Relaxed structures from a DFT study of the gas-phase protolysis NiCl2 + HCOOH → Ni(HCOO)Cl + HCl

They can include metastable forms and fragments. Learned potentials proposed many of the starting structures.

A free molecule (1 C, 1 Cl, 1 H, 1 Ni and 2 O atoms, triplet), relaxed in ωB97X-D3(BJ):
6
pbc="F F F"
Ni -1.139 0.285 -0.161
Cl -3.005 1.152 0.204
O 0.15 -1.13 0.398
C 1.08 -0.372 -0.007
H 2.137 -0.682 0.082
O 0.777 0.747 -0.515

A free molecule (1 C, 1 Cl, 1 H, 1 Ni and 2 O atoms, singlet), relaxed in ωB97X-D3(BJ):
6
pbc="F F F"
Ni 0.859 0.735 0.204
Cl 2.019 2.459 0.446
O -1 0.401 -0.298
C -0.757 -0.834 -0.171
H -1.539 -1.593 -0.352
O 0.417 -1.167 0.171

The reactants' complex (1 C, 2 Cl, 2 H, 1 Ni and 2 O atoms, triplet), relaxed in ωB97X-D3(BJ):
8
pbc="F F F"
Ni -1.672 -0.065 -0.073
Cl -1.006 0.91 -1.902
Cl -3.123 -0.092 1.456
O 0.067 -0.651 0.728
C 1.227 -0.369 0.431
H 2.062 -0.749 1.044
O 1.617 0.36 -0.569
H 0.828 0.656 -1.115
